Relaxed structures: Sr0.5Pb0.5Zr0.75Hf0.25O3/KTa0.5Nb0.5O3 on KTa0.5Nb0.5O3(001)

Each layer is strained to the substrate's lattice, and an alloy is one ordered cell. In a superlattice, the layers' middles were held while the interfaces relaxed.

Bulk Sr0.5Pb0.5Zr0.75Hf0.25O3, strained in its (001) plane, started from a⁻a⁻c⁺ tilts (Sr0.5Pb0.5Zr0.75Hf0.25O3), relaxed in r2SCAN:
{"group": "P-1", "cell": {"a": 5.647, "b": 5.647, "c": 8.454, "alpha": 90.0, "beta": 90.01, "gamma": 90.0}, "sites": [["Hf", "1h", 0.5, 0.5, 0.5], ["O", "2i", 0.0161, 0.9486, 0.75], ["O", "2i", 0.1912, 0.3094, 0.9803], ["O", "2i", 0.1949, 0.3071, 0.5197], ["O", "2i", 0.2995, 0.7976, 0.4663], ["O", "2i", 0.3021, 0.8018, 0.0337], ["O", "2i", 0.4979, 0.446, 0.2514], ["Pb", "2i", 0.4817, 0.9945, 0.7492], ["Sr", "2i", 0.0229, 0.5051, 0.2509], ["Zr", "1a", 0, 0, 0], ["Zr", "1b", 0, 0, 0.5], ["Zr", "1e", 0.5, 0.5, 0]]}

Bulk Sr0.5Pb0.5Zr0.75Hf0.25O3, strained in its (001) plane, started from a⁻a⁻c⁻ tilts (Sr0.5Pb0.5Zr0.75Hf0.25O3), relaxed in r2SCAN:
{"group": "P-1", "cell": {"a": 5.647, "b": 5.647, "c": 8.479, "alpha": 90.22, "beta": 90.26, "gamma": 90.0}, "sites": [["Hf", "1h", 0.5, 0.5, 0.5], ["O", "2i", 0.0293, 0.9763, 0.2502], ["O", "2i", 0.1863, 0.3139, 0.0003], ["O", "2i", 0.1897, 0.6879, 0.5179], ["O", "2i", 0.3072, 0.807, 0.9783], ["O", "2i", 0.3087, 0.193, 0.4993], ["O", "2i", 0.4775, 0.529, 0.2515], ["Pb", "2i", 0.4873, 0.9874, 0.2526], ["Sr", "2i", 0.002, 0.502, 0.2487], ["Zr", "1a", 0, 0, 0], ["Zr", "1b", 0, 0, 0.5], ["Zr", "1e", 0.5, 0.5, 0]]}

A superlattice of the two layers (3 Hf, 11 K, 5 Nb, 72 O, 6 Pb, 7 Sr, 6 Ta and 10 Zr atoms), relaxed in r2SCAN:
120
Lattice="5.647 0 0 0 5.647 0 0.1065 -0.1264 49.5186" pbc="T T T"
O 0.021 0.031 1.953
K 0.019 2.822 1.997
O 2.776 2.803 2.043
K 2.85 5.639 1.998
Nb 0.087 0.002 4.007
O 1.386 1.406 4.014
O 4.217 1.41 3.996
Ta 2.908 2.821 3.981
O 1.379 4.238 3.996
O 4.212 4.241 3.981
K 2.845 -0.001 5.997
O 5.638 -0.003 5.989
K 0.016 2.824 5.998
O 2.812 2.827 6.001
Ta 5.647 0 7.987
O 1.411 1.411 7.987
O 4.236 1.411 7.987
Nb 2.823 2.823 7.987
O 1.411 4.236 7.987
O 4.236 4.236 7.987
K 2.823 0 9.983
O 5.647 0 9.982
O 2.823 2.824 9.985
K 5.647 2.824 9.983
Nb 5.647 0 11.98
O 1.413 1.413 11.98
O 4.234 1.413 11.98
Ta 2.823 2.824 11.98
O 1.413 4.234 11.98
O 4.234 4.234 11.98
K 2.823 0 13.977
O 5.647 0 13.978
O 2.823 2.823 13.975
K 5.647 2.823 13.977
Ta 0.078 0.006 15.972
O 1.383 1.413 15.972
O 4.211 1.409 15.973
Nb 2.903 2.829 15.971
O 1.386 4.234 15.973
O 4.21 4.236 15.977
K 2.842 0.013 17.949
O 5.642 -0.003 17.966
O 2.809 2.811 17.97
K 5.669 2.84 17.965
Nb 5.65 0.059 19.979
O 1.453 1.359 20.01
O 4.229 1.394 19.972
Ta 2.831 2.882 19.976
O 1.417 4.223 19.993
O 4.202 4.252 19.976
O 5.61 -0.024 21.918
O 2.856 2.804 21.925
Sr 2.826 0.042 21.991
K 5.65 2.85 22.008
O 3.896 1.054 24.041
O 1.774 4.581 23.993
Zr 5.663 -0.007 24.112
O 1.114 1.712 24.097
Zr 2.833 2.815 24.109
O 4.529 3.943 24.275
Sr 2.83 -0.006 26.182
O 0.127 0.065 26.208
O 2.712 2.736 26.22
Pb 0.075 2.763 26.202
O 3.895 4.562 28.197
Zr 5.667 -0.029 28.329
O 4.576 1.713 28.315
Hf 2.847 2.802 28.328
O 1.785 1.044 28.442
O 1.109 3.873 28.353
Sr 2.862 -0.044 30.447
O 3.014 2.899 30.433
Pb 5.61 2.853 30.417
O 5.553 5.453 30.444
O 1.13 1.687 32.377
Zr 5.688 -0.049 32.562
O 3.916 1.004 32.564
Zr 2.864 2.775 32.562
O 1.813 4.546 32.559
O 4.599 3.863 32.746
Sr 2.862 -0.047 34.67
O 0.183 0.107 34.683
O 2.709 2.638 34.694
Pb 0.12 2.693 34.703
O 3.941 4.509 36.649
Zr 5.704 -0.068 36.801
O 4.615 1.675 36.795
Hf 2.881 2.755 36.801
O 1.147 3.835 36.807
O 1.82 1.002 36.953
Sr 2.9 -0.089 38.932
Pb 5.641 2.818 38.899
O 3.053 2.873 38.908
O 5.579 5.404 38.919
O 1.161 1.649 40.869
Zr 5.72 -0.088 41.04
O 3.948 0.964 41.043
Zr 2.898 2.737 41.035
O 1.847 4.509 41.037
O 4.635 3.821 41.218
Sr 2.897 -0.089 43.147
O 0.202 0.056 43.165
O 2.749 2.615 43.165
Pb 0.152 2.656 43.172
O 3.974 4.474 45.148
Zr 5.74 -0.106 45.287
O 4.662 1.649 45.281
Hf 2.913 2.714 45.27
O 1.168 3.784 45.297
O 1.868 0.948 45.399
O 3.053 2.81 47.351
Pb 5.679 2.759 47.352
O 5.645 5.417 47.408
Sr 2.929 5.513 47.417
O 1.359 1.361 49.277
O 4.219 1.086 49.358
O 1.639 4.306 49.351
Zr 2.921 2.7 49.473
O 4.528 3.992 49.467
Ta 5.744 5.519 49.502
